Relaxed structures: P63/mmc AgAlO2(10-10) on Fm-3m NiO(100)

1 cell of AgAlO2(10-10) on 2 of NiO(100), with [1-210] along [011]; the film is strained by +2.3% and −4.1% in the plane and +0.6% along its normal. The learned potential PET-MAD placed the film on the substrate, for up to three pairs of terminations. DFT then relaxed up to 6 Å on each side of the interface, with the rest of the substrate held and the rest of the film rigid, and the same atoms of each slab alone.

The interface (16 Ag, 16 Al, 36 Ni and 68 O atoms), relaxed in r2SCAN+rVV10:
136
Lattice="2.9364 0 0 0 11.725 0 0 0 51.84" pbc="T T F"
O 1.466 1.442 6.686
Ni 2.934 2.907 6.7
O 1.465 4.373 6.685
Ni 2.934 5.839 6.697
O 1.466 7.304 6.686
Ni 2.934 8.77 6.7
O 1.465 10.235 6.685
Ni 2.934 11.701 6.697
Ni 1.465 1.441 8.796
O 2.933 2.906 8.818
Ni 1.466 4.372 8.796
O 2.934 5.838 8.814
Ni 1.465 7.304 8.796
O 2.933 8.769 8.818
Ni 1.466 10.235 8.796
O 2.934 11.7 8.814
O 1.467 1.441 10.917
Ni 2.935 2.906 10.899
O 1.467 4.372 10.918
Ni 2.935 5.838 10.899
O 1.467 7.303 10.917
Ni 2.935 8.769 10.899
O 1.467 10.234 10.918
Ni 2.935 11.7 10.899
Ni 1.468 1.44 13.009
O 0 2.906 13.009
Ni 1.468 4.371 13.009
O 0 5.837 13.009
Ni 1.468 7.303 13.009
O 0 8.768 13.009
Ni 1.468 10.234 13.009
O 0 11.699 13.009
O 1.468 1.445 15.083
Ni 0 2.911 15.083
O 1.468 4.376 15.083
Ni 0 5.842 15.083
O 1.468 7.308 15.083
Ni 0 8.773 15.083
O 1.468 10.239 15.083
Ni 0 11.704 15.083
Ni 1.468 1.45 17.158
O 0 2.916 17.158
Ni 1.468 4.381 17.158
O 0 5.847 17.158
Ni 1.468 7.313 17.158
O 0 8.778 17.158
Ni 1.468 10.244 17.158
O 0 11.71 17.158
O 1.469 4.375 19.245
Ni 0.001 5.843 19.237
O 1.469 7.314 19.233
Ni 0.001 8.784 19.237
O 1.469 10.251 19.247
O 1.469 1.451 19.271
Ni 0.001 2.906 19.27
Ni 0.001 11.72 19.27
Ni 1.47 4.38 21.331
O 0.002 5.861 21.305
Ni 1.47 7.315 21.319
O 0.002 8.766 21.307
Ni 1.47 10.252 21.334
Ni 1.47 1.454 21.414
O 0.002 2.916 21.381
O 0.002 11.714 21.382
O 1.47 4.474 23.361
Ni 0.002 5.888 23.357
O 1.471 7.324 23.411
Ni 0.002 8.767 23.356
O 1.47 10.175 23.363
O 1.47 1.461 23.481
Ni 0.002 3.028 23.49
Ni 0.002 11.62 23.49
Ag 0.002 1.454 25.749
O 0.002 3.565 25.686
O 0.002 11.069 25.686
Al 1.47 4.242 26.567
Al 1.47 10.389 26.564
Ag 0.002 7.315 27.248
O 0.002 5.288 27.333
O 0.002 9.341 27.329
Ag 1.47 1.451 28.234
O 1.47 3.484 28.252
O 1.47 11.144 28.25
Al 0.002 4.408 29.058
Al 0.002 10.22 29.055
Ag 1.47 7.314 29.847
O 1.47 5.295 29.886
O 1.47 9.333 29.883
Ag 0.002 1.451 30.724
O 0.002 3.484 30.72
O 0.002 11.142 30.717
Al 1.47 4.383 31.555
Al 1.47 10.245 31.552
O 0.003 5.286 32.389
Ag 0.003 7.314 32.388
O 0.001 9.342 32.388
Ag 1.471 1.451 33.214
O 1.469 3.48 33.22
O 1.471 11.148 33.216
Al 0.002 4.383 34.054
Al 0.002 10.245 34.051
O 1.471 5.286 34.888
Ag 1.471 7.314 34.887
O 1.469 9.342 34.887
Ag 0.003 1.451 35.713
O 0.001 3.48 35.719
O 0.003 11.148 35.715
Al 1.47 4.383 36.553
Al 1.47 10.245 36.551
O 0.003 5.286 37.387
Ag 0.003 7.314 37.386
O 0.001 9.342 37.386
Ag 1.471 1.451 38.212
O 1.469 3.48 38.218
O 1.471 11.148 38.214
Al 0.002 10.245 39.05
Al 0.002 4.383 39.052
O 1.471 5.279 39.879
Ag 1.473 7.314 39.9
O 1.47 9.346 39.876
Ag 0.004 1.451 40.734
O 0.001 3.468 40.711
O 0.002 11.158 40.708
Al 1.469 4.359 41.542
Al 1.469 10.267 41.539
O 0.002 5.29 42.322
O 0.001 9.334 42.32
Ag 0.004 7.312 42.421
Ag 1.472 1.45 43.273
O 1.469 3.486 43.264
O 1.47 11.137 43.262
Al 0.001 4.567 44.015
Al 0.002 10.056 44.013
O 1.469 5.238 44.88
O 1.469 9.385 44.876
Ag 1.473 7.311 45.072

The strained slab of P63/mmc AgAlO2(10-10) alone (16 Ag, 16 Al and 32 O atoms), relaxed in r2SCAN+rVV10:
64
Lattice="2.9364 0 0 0 11.725 0 0 0 33.6" pbc="T T F"
Ag 0.002 1.45 7.037
O 0.001 3.525 7.224
O 0.001 11.1 7.221
Al 1.469 4.194 8.089
Al 1.469 10.431 8.086
O 0.001 5.281 8.835
Ag 0.002 7.313 8.816
O 0.001 9.344 8.833
Ag 1.47 1.451 9.672
O 1.469 3.472 9.772
O 1.47 11.154 9.768
Al 0.001 4.406 10.561
Al 0.001 10.221 10.558
O 1.469 5.296 11.383
Ag 1.47 7.314 11.365
O 1.469 9.332 11.381
Ag 0.002 1.452 12.198
O 0.001 3.486 12.219
O 0.002 11.143 12.215
Al 1.47 4.384 13.053
Al 1.47 10.247 13.05
O 0.003 5.288 13.887
Ag 0.003 7.316 13.886
O 0 9.344 13.886
Ag 1.471 1.453 14.712
O 1.469 3.482 14.718
O 1.47 11.149 14.714
Al 0.001 10.247 15.55
Al 0.001 4.384 15.552
O 1.471 5.288 16.386
Ag 1.471 7.316 16.385
O 1.469 9.344 16.385
Ag 0.003 1.453 17.211
O 0.001 3.482 17.217
O 0.002 11.149 17.213
Al 1.47 10.247 18.049
Al 1.47 4.384 18.051
O 0.003 5.288 18.885
Ag 0.003 7.316 18.884
O 0 9.344 18.884
Ag 1.471 1.453 19.71
O 1.469 3.482 19.716
O 1.47 11.149 19.712
Al 0.001 10.247 20.548
Al 0.001 4.384 20.55
O 1.47 5.281 21.377
Ag 1.473 7.315 21.398
O 1.469 9.348 21.374
Ag 0.004 1.453 22.232
O 0.001 3.47 22.209
O 0.001 11.159 22.206
Al 1.469 4.361 23.04
Al 1.469 10.268 23.037
O 0.001 5.292 23.82
O 0.001 9.336 23.818
Ag 0.003 7.314 23.919
Ag 1.471 1.452 24.771
O 1.469 3.488 24.762
O 1.469 11.139 24.76
Al 0.001 4.569 25.513
Al 0.001 10.058 25.511
O 1.469 5.239 26.378
O 1.469 9.387 26.374
Ag 1.473 7.313 26.57
